Relaxed structures from a DFT study of an O vacancy holding one H in amorphous In-Ga-Zn oxide (In:Ga:Zn = 1:1:4)

They can include metastable forms and reference structures, such as a clean host or a free molecule. Learned potentials proposed many of the starting structures, and made any amorphous part.

A periodic cell (Ga12HIn12O83Zn48, charge +1), relaxed in r2SCAN:
156
Lattice="12.551 0 0 0 12.551 0 0 0 12.551" pbc="T T T"
O 7.031 9.321 0.022
Zn 12.092 3.148 0.191
O 0.688 8.754 0.192
O 10.523 6.117 0.495
In 0.236 6.613 0.519
Zn 4.067 5.838 0.641
In 7.038 5.91 0.619
O 8.766 12.01 0.557
Zn 3.806 0.054 0.741
O 10.284 2.855 0.747
Zn 2.107 3.217 0.652
Zn 1.894 10.199 0.676
O 5.663 12.016 0.665
O 0.135 11.451 0.78
O 5.491 2.554 1.043
O 0.773 4.569 1.015
Zn 9.424 1.248 1.341
O 2.818 1.653 1.466
O 10.04 9.696 1.457
Zn 1.111 0.478 1.559
O 7.975 4.379 1.628
Zn 9.93 4.579 1.656
Zn 9.963 7.73 1.66
Zn 12.036 9.741 1.721
O 8.081 7.265 1.909
O 2.719 11.409 1.89
O 5.319 6.023 1.959
Zn 6.999 8.92 2.016
Ga 6.93 2.997 2.163
O 11.936 7.681 2.209
Ga 9.174 11.128 2.182
Zn 6.507 12.391 2.412
O 7.793 1.383 2.476
H 0.067 2.637 2.593
In 4.213 2.374 2.806
O 10.053 0.012 2.94
O 7.529 10.7 2.961
Zn 0.775 3.942 3.091
O 4.951 0.473 3.346
O 5.678 8.429 3.342
O 0.902 0.506 3.532
O 10.124 5.104 3.544
O 5.822 3.407 3.613
Zn 8.43 6.247 3.632
Ga 5.381 6.618 3.729
O 0.019 10.476 3.658
In 2.054 11.219 3.826
Zn 11.71 12.341 3.9
In 11.609 6.772 4.027
O 2.722 3.229 4.053
O 0.662 5.471 4.225
O 9.715 7.628 4.252
Zn 8.91 0.892 4.373
Zn 4.545 9.438 4.371
O 2.71 9.404 4.628
O 6.867 6.03 4.676
O 3.806 6.353 4.671
Zn 1.849 1.659 4.8
Zn 9.704 3.872 5.012
Zn 7.199 10.581 4.967
Ga 4.786 0.141 5.128
O 8.395 2.503 5.24
Zn 6.479 2.853 5.332
Zn 3.679 4.516 5.307
Zn 2.413 7.612 5.315
O 2.946 12.533 5.307
Ga 12.284 9.814 5.377
O 5.298 10.921 5.382
O 11.543 3.239 5.476
O 0.155 8.008 5.468
O 10.459 10.056 5.51
O 10.901 0.424 5.589
O 8.231 12.063 5.64
Ga 9.319 8.636 5.692
In 0.355 4.612 6.085
O 7.547 9.003 6.051
O 5.702 1.282 6.183
Ga 11.787 1.711 6.486
O 5.377 4.175 6.516
Zn 7.021 5.376 6.491
O 1.075 1.47 6.637
Zn 9.91 11.599 6.554
O 2.262 4.159 6.704
O 0.517 10.872 6.705
O 8.955 4.656 6.768
Zn 7.281 0.503 7.024
Zn 1.944 12.184 7.007
O 2.231 7.353 7.287
O 9.645 7.89 7.31
Zn 4.747 10.646 7.291
Zn 0.268 7.684 7.433
O 11.983 5.827 7.502
Zn 9.995 6.053 7.521
O 5.063 8.759 7.461
Ga 6.829 8.23 7.615
Zn 9.307 3.037 7.878
Zn 2.31 5.616 8.03
O 11.163 2.323 8.117
Zn 1.95 2.643 8.081
O 7.004 6.452 8.145
O 6.152 11.823 8.097
Ga 4.785 3.728 8.219
O 3.334 11.659 8.288
O 8.411 1.295 8.396
O 10.268 11.061 8.4
O 3.802 2.215 8.455
Zn 12.294 10.782 8.485
Zn 3.709 8.022 8.569
O 12.01 8.794 8.759
Zn 4.717 0.565 8.899
In 9.854 8.996 9.032
O 3.892 5.203 9.066
O 7.555 9.132 9.148
O 1.256 4.516 9.297
O 1.093 1.58 9.53
O 10.062 6.341 9.547
Ga 6.742 10.813 9.493
Zn 9.479 12.531 9.476
O 6.08 3.84 9.562
Zn 8.181 5.558 9.562
Zn 7.404 2.348 9.739
O 8.879 3.774 9.688
In 11.901 5.269 9.692
Ga 11.862 1.974 9.794
O 2.434 8.758 9.854
Zn 5.52 5.773 10.056
O 5.035 7.61 10.318
In 3.008 10.808 10.264
O 0.64 10.93 10.26
O 5.199 10.637 10.424
O 5.75 1.197 10.474
O 8.083 11.541 10.539
O 10.949 0.595 10.604
In 0.409 8.775 10.641
Zn 2.59 4.883 10.658
O 11.49 3.498 10.829
Zn 6.792 8.227 10.904
O 12.502 6.751 11.007
Ga 2.088 1.524 11.062
O 10 8.958 11.098
O 7.833 6.574 11.301
O 3.031 0.024 11.434
Zn 9.528 3.117 11.424
Zn 9.863 6.997 11.433
Zn 3.422 7.932 11.406
O 3.092 3.11 11.47
In 5.318 2.989 11.557
Zn 12.215 12.069 11.598
O 7.849 2.201 11.765
In 7.097 0.287 11.926
O 5.445 5.07 11.959
O 2.635 6.256 12.099
Zn 8.884 10.21 12.073
O 3.474 9.684 12.237
O 0.719 1.616 12.38
Zn 5.315 10.259 12.353

A periodic cell (Ga12HIn12O83Zn48, charge +1), relaxed in HSE06:
156
Lattice="12.551 0 0 0 12.551 0 0 0 12.551" pbc="T T T"
O 7.005 9.305 0.025
Zn 12.087 3.164 0.193
O 0.668 8.752 0.187
O 10.516 6.132 0.487
In 0.207 6.623 0.517
In 7.031 5.91 0.632
O 8.747 11.994 0.557
Zn 3.795 0.044 0.733
Zn 2.084 3.198 0.651
Zn 4.067 5.849 0.653
Zn 1.885 10.202 0.661
O 5.656 12.013 0.652
O 10.289 2.867 0.757
O 0.14 11.454 0.772
O 5.489 2.547 1.027
O 0.776 4.595 1.008
Zn 9.396 1.254 1.308
O 2.829 1.651 1.467
O 10.034 9.7 1.469
Zn 1.111 0.483 1.556
O 7.963 4.365 1.593
Zn 9.913 4.589 1.661
Zn 9.96 7.734 1.652
Zn 12.024 9.746 1.715
O 8.084 7.261 1.915
O 2.715 11.397 1.891
O 5.326 6.053 1.962
Zn 6.997 8.915 2.027
Ga 6.924 2.99 2.144
O 11.93 7.674 2.211
Ga 9.169 11.135 2.18
Zn 6.503 12.383 2.397
O 7.781 1.379 2.459
H 0.116 2.638 2.563
In 4.22 2.358 2.799
O 10.044 0.016 2.932
O 7.532 10.701 2.964
Zn 0.795 3.967 3.083
O 4.954 0.47 3.341
O 5.67 8.435 3.349
O 0.898 0.499 3.525
O 10.119 5.115 3.545
O 5.817 3.399 3.588
Zn 8.433 6.268 3.649
Ga 5.382 6.627 3.735
O 0.014 10.479 3.666
In 2.04 11.216 3.811
Zn 11.702 12.347 3.895
O 2.743 3.216 4.047
In 11.607 6.781 4.025
O 0.639 5.474 4.239
O 9.728 7.616 4.3
Zn 8.894 0.893 4.358
Zn 4.539 9.455 4.366
O 2.702 9.408 4.605
O 6.863 6.035 4.678
O 3.806 6.35 4.668
Zn 1.852 1.649 4.787
Zn 9.717 3.874 5.021
Zn 7.209 10.581 4.977
Ga 4.785 0.133 5.116
O 8.393 2.515 5.204
Zn 6.475 2.849 5.31
Zn 3.68 4.511 5.307
Zn 2.418 7.62 5.318
O 2.947 12.514 5.286
Ga 12.289 9.813 5.379
O 5.304 10.923 5.382
O 11.56 3.238 5.483
O 0.147 8.01 5.47
O 10.469 10.046 5.537
O 10.925 0.422 5.597
O 8.238 12.069 5.644
Ga 9.334 8.632 5.728
In 0.346 4.621 6.09
O 7.565 9.005 6.064
O 5.704 1.275 6.157
Ga 11.803 1.711 6.486
O 5.389 4.17 6.524
Zn 7.029 5.38 6.494
Zn 9.92 11.606 6.547
O 1.087 1.461 6.63
O 2.244 4.158 6.695
O 0.525 10.854 6.714
O 8.97 4.653 6.78
Zn 7.277 0.509 7.02
Zn 1.952 12.166 6.988
O 2.233 7.344 7.29
Zn 4.758 10.655 7.296
Zn 0.269 7.684 7.434
O 9.643 7.898 7.35
O 11.993 5.825 7.509
Zn 10.005 6.058 7.541
O 5.075 8.769 7.469
Ga 6.836 8.236 7.621
Zn 9.316 3.034 7.901
Zn 2.311 5.601 8.027
O 11.171 2.309 8.114
Zn 1.974 2.626 8.065
O 7.024 6.462 8.138
O 6.15 11.836 8.105
Ga 4.802 3.741 8.229
O 3.334 11.661 8.29
O 8.399 1.299 8.402
O 10.267 11.067 8.406
O 3.824 2.227 8.453
Zn 12.292 10.763 8.488
Zn 3.717 8.015 8.559
O 12.005 8.783 8.781
Zn 4.717 0.568 8.914
In 9.853 9.03 9.039
O 3.896 5.208 9.063
O 7.549 9.147 9.147
O 1.255 4.534 9.308
O 1.102 1.592 9.531
Ga 6.735 10.818 9.492
Zn 9.474 12.54 9.485
O 6.075 3.846 9.588
Zn 8.174 5.541 9.563
O 10.071 6.287 9.564
O 8.866 3.759 9.701
In 11.915 5.271 9.705
Ga 11.873 1.975 9.789
Zn 7.404 2.346 9.771
O 2.443 8.77 9.842
Zn 5.496 5.769 10.099
O 5.038 7.614 10.317
In 3.009 10.813 10.256
O 0.65 10.907 10.259
O 5.192 10.655 10.415
O 5.746 1.218 10.499
O 8.067 11.547 10.539
O 10.971 0.59 10.593
In 0.442 8.759 10.634
Zn 2.585 4.896 10.665
O 11.499 3.494 10.82
Zn 6.802 8.22 10.893
O 12.518 6.752 11.009
Ga 2.087 1.533 11.061
O 9.939 8.945 11.089
O 7.806 6.552 11.307
O 3.016 0.025 11.422
Zn 9.547 3.111 11.423
Zn 9.834 6.986 11.417
Zn 3.426 7.945 11.394
O 3.085 3.116 11.471
In 5.281 2.994 11.559
Zn 12.221 12.044 11.58
O 7.912 2.135 11.774
In 7.082 0.278 11.925
O 5.437 5.058 11.986
O 2.654 6.274 12.096
Zn 8.846 10.205 12.077
O 3.46 9.7 12.218
Zn 5.306 10.26 12.337
O 0.735 1.648 12.386
